Relaxed structures from a DFT study of the reaction O-H* + O-AlMe(OiPr)* → (O)2Al(OiPr)* + CH4 (later ligand exchange; following O-H* + AlMe2(OiPr) → O-AlMe(OiPr)* + CH4; the grafted Al is bonded to two O of the surface) on amorphous InGaZnO4 with 6.9 OH per nm²

They can include metastable forms and reference structures, such as a clean host or a free molecule. Learned potentials proposed many of the starting structures, and made any amorphous part.

A slab (AlC4Ga12H23In12O56Zn12), relaxed in r2SCAN+rVV10 with the first 49 atoms held:
120
Lattice="10.829 0 0 0.3179 10.7511 0 0 0 27.5" pbc="T T F"
H 6.159 1.301 6.038
H 9.985 6.903 6
O 6.706 1.677 6.732
H 1.831 8.44 6.737
O 10.09 6.826 6.95
O 8.868 9.608 7.05
H 6.772 5.285 7.134
O 2.513 8.651 7.381
H 3.297 10.146 7.561
Zn 3.717 7.121 7.902
Zn 6.086 3.032 8.03
O 6.423 4.947 7.963
O 2.601 5.678 8.016
In 7.698 0.346 8.124
Zn 0.766 6.134 8.088
Ga 9.493 8.29 8.071
O 3.888 10.652 8.162
O 5.386 7.717 8.442
O 4.489 2.702 9.114
O 0.259 7.92 9.051
O 1.716 3.176 9.243
Zn 1.709 9.127 9.236
Ga 4.83 9.322 9.173
O 7.258 2.042 9.269
In 2.622 1.39 9.402
H 9.552 5.044 9.396
O 10.501 5.272 9.447
O 6.345 10.305 9.376
O 8.415 7.617 9.45
In 3.377 4.463 9.578
In 6.727 6.307 9.645
O 9.246 10.389 9.787
O 0.994 0.127 9.881
O 3.435 8.629 10.243
In 5.629 1.426 10.6
O 8.09 4.944 10.619
O 4.987 5.459 10.582
Ga 10.218 0.599 10.681
O 9.913 2.411 10.734
Zn 8.079 2.971 10.749
In 10.23 7.105 10.838
In 7.68 9.351 10.783
In 0.573 3.853 10.89
O 3.678 0.929 11.12
O 2.184 5.177 11.183
Zn 4.381 7.154 11.381
O 6.287 7.765 11.385
O 6.467 2.804 11.964
Zn 2.419 8.977 11.968
O 0.55 8.515 11.889
O 6.558 0.057 11.98
O 1.535 2.325 12.098
O 10.395 5.541 12.2
Zn 5.67 4.561 12.286
Ga 8.677 4.989 12.434
O 9.962 0.33 12.529
O 8.746 8.315 12.499
Ga 2.885 1.197 12.882
O 3.33 7.34 12.911
Ga 7.079 7.539 13.053
Ga 10.279 9.329 13.124
O 8.906 3.29 13.151
O 7.165 5.714 13.192
In 2.345 5.441 13.254
O 3.032 10.122 13.328
In 10.753 2.167 13.43
In 6.517 1.236 13.612
O 4.293 4.637 13.685
O 4.436 1.677 13.899
Zn 4.083 8.65 14.188
O 6.005 8.337 14.287
O 0.977 4.075 14.414
O 1.603 1.365 14.503
O 1.216 6.657 14.634
Ga 4.736 3.264 14.802
Ga 8.392 3.405 14.944
O 10.717 9.577 14.901
O 6.613 2.896 15.013
O 7.74 10.697 15.029
H 1.711 7.315 15.162
O 9.071 5.105 15.287
Zn 1.829 10.333 15.258
O 9.694 2.149 15.428
Ga 10.979 5.378 15.528
H 5.873 6.025 15.575
Zn 9.192 0.33 15.728
O 2.855 8.72 15.734
Ga 6.895 9.194 15.681
In 1.377 2.652 16.131
O 8.191 7.944 16.122
O 3.556 3.244 16.271
O 6.275 5.613 16.351
Ga 8.015 6.15 16.442
Zn 10.114 8.447 16.426
H 3.386 8.829 16.535
H 3.717 3.979 16.874
O 10.568 6.7 16.944
O 5.571 9.521 16.878
O 1.34 0.748 17.04
H 5.463 10.462 17.047
O 0.519 4.276 17.114
O 9.919 10.153 17.422
H 0.586 0.5 17.593
H 7.144 3.914 17.816
O 8.659 5.292 18.05
H 9.238 10.133 18.1
Al 10.509 5.436 18.181
H 9.256 2.697 18.302
C 7.797 4.264 18.623
C 8.645 3.107 19.112
H 6.365 5.716 19.299
H 8 2.311 19.489
C 6.949 4.891 19.708
H 9.301 3.419 19.93
C 0.315 5.66 20.005
H 1.203 6.298 20.03
H 6.258 4.155 20.124
H 0.598 4.712 20.47
H 7.581 5.268 20.514
H 10.398 6.128 20.653

A slab (AlC4Ga12H23In12O56Zn12), relaxed in r2SCAN+rVV10 with the first 49 atoms held:
120
Lattice="10.829 0 0 0.3179 10.7511 0 0 0 27.5" pbc="T T F"
H 6.159 1.301 6.038
H 9.985 6.903 6
O 6.706 1.677 6.732
H 1.831 8.44 6.737
O 10.09 6.826 6.95
O 8.868 9.608 7.05
H 6.772 5.285 7.134
O 2.513 8.651 7.381
H 3.297 10.146 7.561
Zn 3.717 7.121 7.902
Zn 6.086 3.032 8.03
O 6.423 4.947 7.963
O 2.601 5.678 8.016
In 7.698 0.346 8.124
Zn 0.766 6.134 8.088
Ga 9.493 8.29 8.071
O 3.888 10.652 8.162
O 5.386 7.717 8.442
O 4.489 2.702 9.114
O 0.259 7.92 9.051
O 1.716 3.176 9.243
Zn 1.709 9.127 9.236
Ga 4.83 9.322 9.173
O 7.258 2.042 9.269
In 2.622 1.39 9.402
H 9.552 5.044 9.396
O 10.501 5.272 9.447
O 6.345 10.305 9.376
O 8.415 7.617 9.45
In 3.377 4.463 9.578
In 6.727 6.307 9.645
O 9.246 10.389 9.787
O 0.994 0.127 9.881
O 3.435 8.629 10.243
In 5.629 1.426 10.6
O 8.09 4.944 10.619
O 4.987 5.459 10.582
Ga 10.218 0.599 10.681
O 9.913 2.411 10.734
Zn 8.079 2.971 10.749
In 10.23 7.105 10.838
In 7.68 9.351 10.783
In 0.573 3.853 10.89
O 3.678 0.929 11.12
O 2.184 5.177 11.183
Zn 4.381 7.154 11.381
O 6.287 7.765 11.385
O 6.467 2.804 11.964
Zn 2.419 8.977 11.968
O 0.573 8.496 11.879
O 6.596 0.082 11.973
O 1.532 2.365 12.125
O 10.397 5.546 12.219
Zn 5.671 4.561 12.275
Ga 8.674 4.984 12.434
O 8.784 8.323 12.42
O 9.966 0.339 12.519
Ga 2.875 1.191 12.861
O 3.289 7.315 12.899
Ga 7.142 7.573 13.076
Ga 10.292 9.334 13.076
O 8.912 3.313 13.189
O 7.182 5.735 13.23
In 2.306 5.43 13.286
O 3.03 10.113 13.321
In 10.745 2.17 13.454
In 6.478 1.2 13.631
O 4.294 4.651 13.689
O 4.413 1.672 13.883
O 5.98 8.519 14.11
Zn 4.078 8.619 14.145
O 1.625 1.331 14.461
O 0.953 4.055 14.54
Ga 4.735 3.254 14.771
O 10.793 9.611 14.827
O 1.377 6.549 14.887
O 6.586 2.898 14.996
Ga 8.381 3.307 14.985
H 6.198 5.893 15.154
Zn 1.87 10.292 15.206
O 7.618 10.744 15.16
H 1.886 7.262 15.327
O 9.686 2.037 15.4
O 8.346 7.908 15.398
O 9.116 4.833 15.627
Ga 6.919 9.107 15.608
Zn 9.14 0.258 15.718
O 2.927 8.709 15.746
Ga 0.197 5.335 15.776
In 1.539 2.562 16.093
O 6.426 5.893 16.093
Zn 10.215 8.396 16.209
O 3.63 3.219 16.286
Ga 8.381 6.334 16.408
H 3.462 8.829 16.543
H 3.689 4.006 16.844
O 10.239 6.657 16.903
O 1.397 0.684 17.022
O 5.858 8.663 16.992
O 0.969 4.259 17.206
O 9.901 10.014 17.346
Al 5.833 6.986 17.424
H 0.607 0.455 17.53
H 3.399 6.215 17.632
H 0.494 4.268 18.041
H 9.223 9.967 18.025
O 7.502 6.592 18.124
C 4.256 6.259 18.317
H 4.435 5.244 18.69
H 8.831 7.956 18.906
H 9.748 5.722 19.216
H 3.924 6.854 19.172
C 8.166 7.161 19.267
H 6.533 8.516 19.69
C 9.009 6.09 19.928
C 7.125 7.751 20.198
H 8.375 5.265 20.259
H 6.455 6.967 20.561
H 9.537 6.497 20.791
H 7.609 8.211 21.061

A slab (AlC4Ga12H23In12O56Zn12), relaxed in r2SCAN+rVV10 with the first 49 atoms held:
120
Lattice="10.829 0 0 0.3179 10.7511 0 0 0 27.5" pbc="T T F"
H 6.159 1.301 6.038
H 9.985 6.903 6
O 6.706 1.677 6.732
H 1.831 8.44 6.737
O 10.09 6.826 6.95
O 8.868 9.608 7.05
H 6.772 5.285 7.134
O 2.513 8.651 7.381
H 3.297 10.146 7.561
Zn 3.717 7.121 7.902
Zn 6.086 3.032 8.03
O 6.423 4.947 7.963
O 2.601 5.678 8.016
In 7.698 0.346 8.124
Zn 0.766 6.134 8.088
Ga 9.493 8.29 8.071
O 3.888 10.652 8.162
O 5.386 7.717 8.442
O 4.489 2.702 9.114
O 0.259 7.92 9.051
O 1.716 3.176 9.243
Zn 1.709 9.127 9.236
Ga 4.83 9.322 9.173
O 7.258 2.042 9.269
In 2.622 1.39 9.402
H 9.552 5.044 9.396
O 10.501 5.272 9.447
O 6.345 10.305 9.376
O 8.415 7.617 9.45
In 3.377 4.463 9.578
In 6.727 6.307 9.645
O 9.246 10.389 9.787
O 0.994 0.127 9.881
O 3.435 8.629 10.243
In 5.629 1.426 10.6
O 8.09 4.944 10.619
O 4.987 5.459 10.582
Ga 10.218 0.599 10.681
O 9.913 2.411 10.734
Zn 8.079 2.971 10.749
In 10.23 7.105 10.838
In 7.68 9.351 10.783
In 0.573 3.853 10.89
O 3.678 0.929 11.12
O 2.184 5.177 11.183
Zn 4.381 7.154 11.381
O 6.287 7.765 11.385
O 6.467 2.804 11.964
Zn 2.419 8.977 11.968
O 0.573 8.498 11.876
O 6.596 0.08 11.975
O 1.531 2.365 12.126
O 10.398 5.548 12.219
Zn 5.669 4.559 12.272
Ga 8.675 4.985 12.434
O 8.783 8.323 12.424
O 9.964 0.339 12.518
Ga 2.875 1.19 12.861
O 3.288 7.313 12.899
Ga 7.14 7.574 13.071
Ga 10.294 9.334 13.075
O 8.915 3.319 13.192
O 7.182 5.737 13.228
In 2.305 5.428 13.287
O 3.037 10.11 13.32
In 10.744 2.169 13.455
In 6.475 1.189 13.64
O 4.293 4.648 13.684
O 4.412 1.673 13.885
O 5.985 8.513 14.117
Zn 4.081 8.615 14.145
O 1.624 1.326 14.458
O 0.954 4.05 14.544
Ga 4.74 3.256 14.77
O 10.796 9.604 14.824
O 1.382 6.542 14.894
O 6.589 2.891 14.995
Ga 8.383 3.307 14.987
H 6.228 5.916 15.111
Zn 1.872 10.288 15.207
O 7.607 10.731 15.176
H 1.889 7.258 15.332
O 9.68 2.028 15.394
O 8.353 7.908 15.441
O 9.12 4.826 15.645
Ga 6.913 9.091 15.628
Zn 9.134 0.249 15.717
O 2.931 8.704 15.747
Ga 0.202 5.328 15.786
In 1.547 2.555 16.093
O 6.427 5.89 16.056
Zn 10.225 8.394 16.218
O 3.636 3.22 16.285
Ga 8.39 6.325 16.435
H 3.47 8.826 16.54
H 3.691 4.007 16.842
O 10.251 6.653 16.918
O 1.409 0.678 17.022
O 5.839 8.624 16.997
O 0.97 4.246 17.214
O 9.947 10.028 17.341
Al 5.811 6.942 17.404
H 0.607 0.444 17.51
H 3.377 6.182 17.678
H 0.48 4.24 18.041
H 9.29 9.956 18.038
O 7.452 6.502 18.126
C 4.258 6.207 18.332
H 4.44 5.184 18.681
H 9.808 5.653 19.112
H 9.459 8.097 19.101
H 3.958 6.788 19.208
H 7.83 8.775 19.399
H 8.482 4.539 19.544
C 7.941 6.626 19.469
C 8.931 5.512 19.749
C 8.544 8.001 19.691
H 7.064 6.505 20.117
H 8.799 8.143 20.743
H 9.25 5.537 20.792

A slab (AlC4Ga12H23In12O56Zn12), relaxed in r2SCAN+rVV10 with the first 49 atoms held:
120
Lattice="10.829 0 0 0.3179 10.7511 0 0 0 27.5" pbc="T T F"
H 6.159 1.301 6.038
H 9.985 6.903 6
O 6.706 1.677 6.732
H 1.832 8.44 6.737
O 10.09 6.826 6.95
O 8.868 9.608 7.05
H 6.772 5.285 7.134
O 2.513 8.651 7.381
H 3.297 10.146 7.561
Zn 3.717 7.121 7.902
Zn 6.086 3.032 8.03
O 6.423 4.947 7.963
O 2.601 5.678 8.016
In 7.698 0.346 8.124
Zn 0.766 6.134 8.088
Ga 9.493 8.29 8.071
O 3.888 10.652 8.162
O 5.386 7.717 8.442
O 4.489 2.702 9.114
O 0.259 7.92 9.051
O 1.716 3.176 9.243
Zn 1.709 9.127 9.236
Ga 4.83 9.322 9.173
O 7.258 2.042 9.269
In 2.622 1.39 9.402
H 9.552 5.044 9.396
O 10.501 5.272 9.447
O 8.415 7.617 9.45
O 6.345 10.305 9.376
In 3.377 4.463 9.578
In 6.727 6.307 9.645
O 9.246 10.39 9.787
O 0.994 0.127 9.881
O 3.435 8.628 10.243
In 5.629 1.426 10.6
O 8.09 4.944 10.619
O 4.987 5.459 10.582
Ga 10.218 0.599 10.681
O 9.913 2.411 10.734
Zn 8.079 2.971 10.749
In 10.23 7.105 10.838
In 7.68 9.351 10.783
In 0.573 3.853 10.89
O 3.678 0.929 11.12
O 2.184 5.177 11.183
Zn 4.381 7.154 11.381
O 6.286 7.765 11.385
O 6.467 2.804 11.964
Zn 2.419 8.978 11.968
O 0.55 8.519 11.884
O 6.559 0.057 11.98
O 1.535 2.329 12.102
O 10.393 5.54 12.198
Zn 5.671 4.56 12.288
Ga 8.675 4.989 12.431
O 9.962 0.331 12.529
O 8.747 8.315 12.497
Ga 2.883 1.196 12.883
O 3.334 7.34 12.913
Ga 7.08 7.541 13.053
Ga 10.281 9.33 13.123
O 8.911 3.303 13.167
O 7.169 5.716 13.201
In 2.345 5.441 13.252
O 3.031 10.122 13.328
In 10.752 2.167 13.434
In 6.517 1.231 13.615
O 4.294 4.637 13.687
O 4.436 1.673 13.897
Zn 4.086 8.652 14.19
O 6.009 8.338 14.29
O 0.978 4.078 14.426
O 1.604 1.367 14.507
O 1.189 6.666 14.592
Ga 4.73 3.258 14.801
O 10.715 9.579 14.899
O 6.611 2.896 15.001
Ga 8.394 3.405 14.96
O 7.737 10.69 15.035
H 1.683 7.32 15.125
Zn 1.826 10.334 15.26
O 9.696 2.142 15.426
O 9.066 5.097 15.356
Ga 10.983 5.386 15.531
H 5.887 5.963 15.512
Zn 9.19 0.328 15.73
O 2.852 8.721 15.729
Ga 6.902 9.184 15.69
In 1.364 2.652 16.139
O 8.193 7.926 16.136
O 3.552 3.24 16.271
O 6.246 5.597 16.332
Zn 10.116 8.444 16.426
Ga 7.979 6.139 16.477
H 3.372 8.819 16.538
H 3.715 3.978 16.871
O 10.674 6.73 16.938
O 5.587 9.501 16.9
O 1.332 0.747 17.043
O 0.504 4.275 17.127
H 5.478 10.441 17.072
O 9.903 10.147 17.423
H 6.884 3.489 17.548
H 0.58 0.5 17.599
H 8.468 2.815 18.015
O 8.701 5.456 18.134
H 9.213 10.124 18.091
Al 10.561 5.49 18.183
C 7.569 3.319 18.384
H 6.056 5.639 18.716
H 7.074 2.653 19.094
C 7.93 4.633 19.053
C 6.728 5.409 19.546
H 8.603 4.438 19.896
C 0.348 5.628 20.022
H 7.042 6.342 20.016
H 1.39 5.96 20.058
H 6.179 4.821 20.284
H 0.31 4.671 20.551
H 10.593 6.343 20.608

A slab (AlC3Ga12H19In12O56Zn12), relaxed in r2SCAN+rVV10 with the first 49 atoms held:
115
Lattice="10.829 0 0 0.3179 10.7511 0 0 0 27.5" pbc="T T F"
H 6.159 1.301 6.038
H 9.985 6.903 6
O 6.706 1.677 6.732
H 1.832 8.44 6.737
O 10.09 6.826 6.95
O 8.868 9.608 7.05
H 6.772 5.285 7.134
O 2.513 8.651 7.381
H 3.297 10.146 7.561
Zn 3.717 7.121 7.902
Zn 6.086 3.032 8.03
O 6.423 4.947 7.963
O 2.601 5.678 8.016
In 7.698 0.346 8.124
Zn 0.766 6.134 8.088
Ga 9.493 8.29 8.071
O 3.888 10.652 8.162
O 5.386 7.717 8.442
O 4.489 2.702 9.114
O 0.259 7.92 9.051
O 1.716 3.176 9.243
Zn 1.709 9.127 9.236
Ga 4.83 9.322 9.173
O 7.258 2.042 9.269
In 2.622 1.39 9.402
H 9.552 5.044 9.396
O 10.501 5.272 9.447
O 8.415 7.617 9.45
O 6.345 10.305 9.376
In 3.377 4.463 9.578
In 6.727 6.307 9.645
O 9.246 10.39 9.787
O 0.994 0.127 9.881
O 3.435 8.628 10.243
In 5.629 1.426 10.6
O 8.09 4.944 10.619
O 4.987 5.459 10.582
Ga 10.218 0.599 10.681
O 9.913 2.411 10.734
Zn 8.079 2.971 10.749
In 10.23 7.105 10.838
In 7.68 9.351 10.783
In 0.573 3.853 10.89
O 3.678 0.929 11.12
O 2.184 5.177 11.183
Zn 4.381 7.154 11.381
O 6.286 7.765 11.385
O 6.467 2.804 11.964
Zn 2.419 8.978 11.968
O 0.565 8.491 11.895
O 6.569 0.074 11.978
O 1.488 2.425 12.226
O 10.417 5.536 12.179
Zn 5.753 4.555 12.311
Ga 8.705 5.002 12.435
O 9.947 0.311 12.509
O 8.761 8.312 12.462
Ga 2.852 1.22 12.887
O 3.313 7.349 12.944
Ga 7.097 7.549 13.07
Ga 10.274 9.318 13.102
In 2.549 5.382 13.181
O 8.965 3.396 13.304
O 7.236 5.736 13.254
O 2.95 10.15 13.325
In 10.662 2.066 13.496
In 6.426 1.189 13.657
O 4.408 4.58 13.66
O 4.368 1.657 13.912
O 6.018 8.5 14.178
Zn 4.095 8.699 14.18
O 1.532 1.392 14.551
O 1.422 4.632 14.678
Ga 4.598 3.239 14.919
O 10.777 9.521 14.856
O 6.507 2.855 15.021
Ga 8.282 3.272 15.044
O 7.787 10.682 15.037
Zn 1.84 10.286 15.257
O 9.617 2.042 15.425
Ga 6.996 9.145 15.625
O 8.234 7.73 15.773
Zn 9.257 0.239 15.88
O 3.256 9.091 15.874
O 8.686 4.775 16.023
Zn 10.143 8.208 16.188
In 1.656 2.549 16.258
O 3.509 3.407 16.343
Ga 1.733 5.491 16.261
H 3.081 8.236 16.322
O 11.015 6.573 16.526
Ga 7.637 6.215 16.624
H 3.96 6.028 16.745
O 3.118 6.513 16.723
O 1.086 0.666 16.983
Al 10.096 5.171 17.047
O 5.905 6.157 17.007
H 5.074 9.335 16.953
O 5.986 9.053 17.129
H 5.678 7.097 17.162
O 0.673 4.147 17.254
O 9.711 9.753 17.367
H 1.094 0.367 17.895
H 8.928 9.667 17.92
O 8.877 5.915 18.161
H 9.84 7.598 18.881
H 7.375 8.018 18.917
C 9.16 6.821 19.256
C 7.865 7.453 19.716
H 10.778 5.574 19.966
H 7.168 6.685 20.058
C 9.86 6.032 20.343
H 8.057 8.141 20.541
H 9.204 5.244 20.718
H 10.129 6.687 21.173

A slab (AlC3Ga12H19In12O56Zn12), relaxed in r2SCAN+rVV10 with the first 49 atoms held:
115
Lattice="10.829 0 0 0.3179 10.7511 0 0 0 27.5" pbc="T T F"
H 6.159 1.301 6.038
H 9.985 6.903 6
O 6.706 1.677 6.732
H 1.832 8.44 6.737
O 10.09 6.826 6.95
O 8.868 9.608 7.05
H 6.772 5.285 7.134
O 2.513 8.651 7.381
H 3.297 10.146 7.561
Zn 3.717 7.121 7.902
Zn 6.086 3.032 8.03
O 6.423 4.947 7.963
O 2.601 5.678 8.016
In 7.698 0.346 8.124
Zn 0.766 6.134 8.088
Ga 9.493 8.29 8.071
O 3.888 10.652 8.162
O 5.386 7.717 8.442
O 4.489 2.702 9.114
O 0.259 7.92 9.051
O 1.716 3.176 9.243
Zn 1.709 9.127 9.236
Ga 4.83 9.322 9.173
O 7.258 2.042 9.269
In 2.622 1.39 9.402
H 9.552 5.044 9.396
O 10.501 5.272 9.447
O 8.415 7.617 9.45
O 6.345 10.305 9.376
In 3.377 4.463 9.578
In 6.727 6.307 9.645
O 9.246 10.39 9.787
O 0.994 0.127 9.881
O 3.435 8.628 10.243
In 5.629 1.426 10.6
O 8.09 4.944 10.619
O 4.987 5.459 10.582
Ga 10.218 0.599 10.681
O 9.913 2.411 10.734
Zn 8.079 2.971 10.749
In 10.23 7.105 10.838
In 7.68 9.351 10.783
In 0.573 3.853 10.89
O 3.678 0.929 11.12
O 2.184 5.177 11.183
Zn 4.381 7.154 11.381
O 6.286 7.765 11.385
O 6.467 2.804 11.964
Zn 2.419 8.978 11.968
O 0.564 8.491 11.896
O 6.57 0.074 11.978
O 1.489 2.427 12.227
O 10.418 5.537 12.179
Zn 5.754 4.555 12.311
Ga 8.706 5.004 12.434
O 9.947 0.31 12.51
O 8.759 8.312 12.464
Ga 2.852 1.22 12.888
O 3.311 7.348 12.944
Ga 7.095 7.55 13.07
Ga 10.274 9.317 13.104
In 2.551 5.379 13.181
O 8.966 3.395 13.295
O 7.236 5.737 13.254
O 2.948 10.15 13.325
In 10.662 2.065 13.496
In 6.424 1.188 13.658
O 4.41 4.58 13.661
O 4.368 1.659 13.91
O 6.014 8.497 14.18
Zn 4.09 8.699 14.18
O 1.531 1.393 14.552
O 1.433 4.624 14.683
Ga 4.602 3.239 14.92
O 10.769 9.521 14.859
O 6.51 2.856 15.02
Ga 8.283 3.28 15.035
O 7.775 10.68 15.045
Zn 1.833 10.29 15.263
O 9.611 2.045 15.422
Ga 6.981 9.143 15.634
O 8.221 7.732 15.797
Zn 9.247 0.243 15.872
O 3.245 9.087 15.872
O 8.692 4.796 15.991
Zn 10.128 8.212 16.2
In 1.665 2.558 16.256
Ga 1.713 5.504 16.259
H 3.071 8.233 16.323
O 3.524 3.395 16.351
O 10.993 6.571 16.515
Ga 7.622 6.205 16.623
O 3.1 6.514 16.738
H 3.941 6.027 16.752
H 5.05 9.332 16.949
O 1.096 0.675 16.986
O 5.889 6.157 16.999
Al 10.085 5.168 17.053
H 5.668 7.102 17.146
O 5.96 9.045 17.13
O 0.667 4.15 17.254
O 9.716 9.769 17.369
H 1.098 0.379 17.899
H 8.937 9.692 17.927
O 8.844 5.846 18.173
H 7.695 8.136 18.98
H 10.312 7.988 19.084
H 0.228 6.448 19.548
C 8.89 6.411 19.506
H 6.76 6.759 19.559
C 10.212 7.116 19.734
C 7.69 7.311 19.698
H 8.812 5.559 20.19
H 7.695 7.738 20.702
H 10.275 7.451 20.771

A slab (AlC3Ga12H19In12O56Zn12), relaxed in r2SCAN+rVV10 with the first 49 atoms held:
115
Lattice="10.829 0 0 0.3179 10.7511 0 0 0 27.5" pbc="T T F"
H 6.159 1.301 6.038
H 9.985 6.903 6
O 6.706 1.677 6.732
H 1.832 8.44 6.737
O 10.09 6.826 6.95
O 8.868 9.608 7.05
H 6.772 5.285 7.134
O 2.513 8.651 7.381
H 3.297 10.146 7.561
Zn 3.717 7.121 7.902
Zn 6.086 3.032 8.03
O 6.423 4.947 7.963
O 2.601 5.678 8.016
In 7.698 0.346 8.124
Zn 0.766 6.134 8.088
Ga 9.493 8.29 8.071
O 3.888 10.652 8.162
O 5.386 7.717 8.442
O 4.489 2.702 9.114
O 0.259 7.92 9.051
O 1.716 3.176 9.243
Zn 1.709 9.127 9.236
Ga 4.83 9.322 9.173
O 7.258 2.042 9.269
In 2.622 1.39 9.402
H 9.552 5.044 9.396
O 10.501 5.272 9.447
O 8.415 7.617 9.45
O 6.345 10.305 9.376
In 3.377 4.463 9.578
In 6.727 6.307 9.645
O 9.246 10.39 9.787
O 0.994 0.127 9.881
O 3.435 8.628 10.243
In 5.629 1.426 10.6
O 8.09 4.944 10.619
O 4.987 5.459 10.582
Ga 10.218 0.599 10.681
O 9.913 2.411 10.734
Zn 8.079 2.971 10.749
In 10.23 7.105 10.838
In 7.68 9.351 10.783
In 0.573 3.853 10.89
O 3.678 0.929 11.12
O 2.184 5.177 11.183
Zn 4.381 7.154 11.381
O 6.286 7.765 11.385
O 6.467 2.804 11.964
Zn 2.419 8.978 11.968
O 0.566 8.487 11.898
O 6.569 0.073 11.978
O 1.491 2.429 12.227
O 10.418 5.536 12.18
Zn 5.752 4.554 12.312
Ga 8.705 5.005 12.433
O 9.949 0.305 12.509
O 8.76 8.311 12.463
Ga 2.853 1.22 12.887
O 3.313 7.35 12.944
Ga 7.096 7.551 13.07
Ga 10.276 9.312 13.106
In 2.547 5.384 13.183
O 8.962 3.386 13.279
O 7.235 5.737 13.254
O 2.948 10.151 13.325
In 10.661 2.062 13.489
In 6.425 1.192 13.656
O 4.406 4.581 13.661
O 4.369 1.659 13.911
O 6.016 8.494 14.184
Zn 4.092 8.698 14.183
O 1.532 1.395 14.549
O 1.428 4.65 14.693
Ga 4.6 3.24 14.919
O 10.772 9.517 14.861
O 6.51 2.862 15.019
Ga 8.285 3.283 15.022
O 7.775 10.684 15.041
Zn 1.835 10.291 15.261
O 9.614 2.051 15.416
Ga 6.99 9.145 15.633
O 8.228 7.732 15.788
Zn 9.251 0.249 15.867
O 8.713 4.815 15.942
O 3.25 9.091 15.874
Zn 10.131 8.22 16.218
In 1.658 2.56 16.253
O 3.52 3.395 16.349
Ga 1.712 5.512 16.278
H 3.076 8.24 16.33
Ga 7.618 6.198 16.589
O 10.995 6.582 16.565
H 3.943 6.027 16.767
O 3.103 6.517 16.759
O 1.089 0.676 16.981
O 5.895 6.154 17.011
H 5.075 9.333 16.973
Al 10.079 5.164 17.051
O 5.985 9.039 17.14
H 5.676 7.098 17.157
O 0.66 4.145 17.253
O 9.701 9.783 17.365
H 1.088 0.378 17.893
H 8.904 9.688 17.895
O 8.807 5.809 18.148
H 7.577 7.971 19.069
H 9.327 8.219 19.337
C 8.693 6.176 19.538
C 8.444 7.664 19.663
H 10.822 6.265 19.848
H 7.829 5.627 19.927
H 10.117 4.66 20.131
C 9.954 5.733 20.25
H 8.24 7.924 20.703
H 9.888 5.951 21.317

A slab (AlC3Ga12H19In12O56Zn12), relaxed in r2SCAN+rVV10 with the first 49 atoms held:
115
Lattice="10.829 0 0 0.3179 10.7511 0 0 0 27.5" pbc="T T F"
H 6.159 1.301 6.038
H 9.985 6.903 6
O 6.706 1.677 6.732
H 1.832 8.44 6.737
O 10.09 6.826 6.95
O 8.868 9.608 7.05
H 6.772 5.285 7.134
O 2.513 8.651 7.381
H 3.297 10.146 7.561
Zn 3.717 7.121 7.902
Zn 6.086 3.032 8.03
O 6.423 4.947 7.963
O 2.601 5.678 8.016
In 7.698 0.346 8.124
Zn 0.766 6.134 8.088
Ga 9.493 8.29 8.071
O 3.888 10.652 8.162
O 5.386 7.717 8.442
O 4.489 2.702 9.114
O 0.259 7.92 9.051
O 1.716 3.176 9.243
Zn 1.709 9.127 9.236
Ga 4.83 9.322 9.173
O 7.258 2.042 9.269
In 2.622 1.39 9.402
H 9.552 5.044 9.396
O 10.501 5.272 9.447
O 8.415 7.617 9.45
O 6.345 10.305 9.376
In 3.377 4.463 9.578
In 6.727 6.307 9.645
O 9.246 10.39 9.787
O 0.994 0.127 9.881
O 3.435 8.628 10.243
In 5.629 1.426 10.6
O 8.09 4.944 10.619
O 4.987 5.459 10.582
Ga 10.218 0.599 10.681
O 9.913 2.411 10.734
Zn 8.079 2.971 10.749
In 10.23 7.105 10.838
In 7.68 9.351 10.783
In 0.573 3.853 10.89
O 3.678 0.929 11.12
O 2.184 5.177 11.183
Zn 4.381 7.154 11.381
O 6.286 7.765 11.385
O 6.467 2.804 11.964
Zn 2.419 8.978 11.968
O 0.561 8.493 11.893
O 6.548 0.06 11.98
O 1.503 2.431 12.22
O 10.417 5.537 12.179
Zn 5.751 4.554 12.312
Ga 8.71 4.996 12.436
O 9.951 0.309 12.512
O 8.748 8.313 12.478
Ga 2.869 1.231 12.905
O 3.305 7.348 12.939
Ga 7.08 7.543 13.066
Ga 10.27 9.314 13.099
In 2.555 5.368 13.192
O 8.963 3.366 13.267
O 7.247 5.735 13.257
O 2.954 10.149 13.328
In 10.677 2.075 13.479
In 6.405 1.211 13.636
O 4.418 4.581 13.66
O 4.371 1.698 13.934
O 5.994 8.413 14.24
Zn 4.073 8.681 14.186
O 1.535 1.401 14.544
O 1.407 4.651 14.69
O 10.759 9.5 14.86
O 6.545 2.817 15.03
Ga 4.652 3.3 14.977
Ga 8.309 3.271 15.022
O 7.786 10.653 14.969
Zn 1.813 10.322 15.269
O 9.645 2.04 15.424
Ga 6.946 9.176 15.636
Zn 9.218 0.227 15.77
O 8.79 4.822 15.864
O 3.154 9.015 15.868
O 8.138 7.764 15.968
Zn 10.113 8.224 16.247
In 1.649 2.561 16.261
Ga 1.772 5.513 16.269
O 3.507 3.376 16.36
O 5.946 5.385 16.539
Ga 7.552 6.106 16.502
O 3.295 6.403 16.543
H 3.133 7.367 16.459
H 3.807 9.359 16.501
H 5.121 5.906 16.588
O 0.21 6.62 16.582
Al 10.102 5.198 17.004
O 5.795 9.508 17.006
O 1.311 0.644 17.063
O 0.685 4.18 17.251
H 5.84 10.43 17.278
O 9.809 9.859 17.354
H 0.611 0.435 17.691
H 9.085 9.809 17.985
O 8.771 5.819 18.078
H 7.063 7.792 18.742
H 9.53 7.557 18.898
C 8.892 6.715 19.204
C 7.512 7.224 19.563
H 6.852 6.388 19.804
H 10.55 5.6 20.026
C 9.568 5.969 20.335
H 7.562 7.886 20.429
H 8.957 5.119 20.643
H 9.712 6.627 21.194
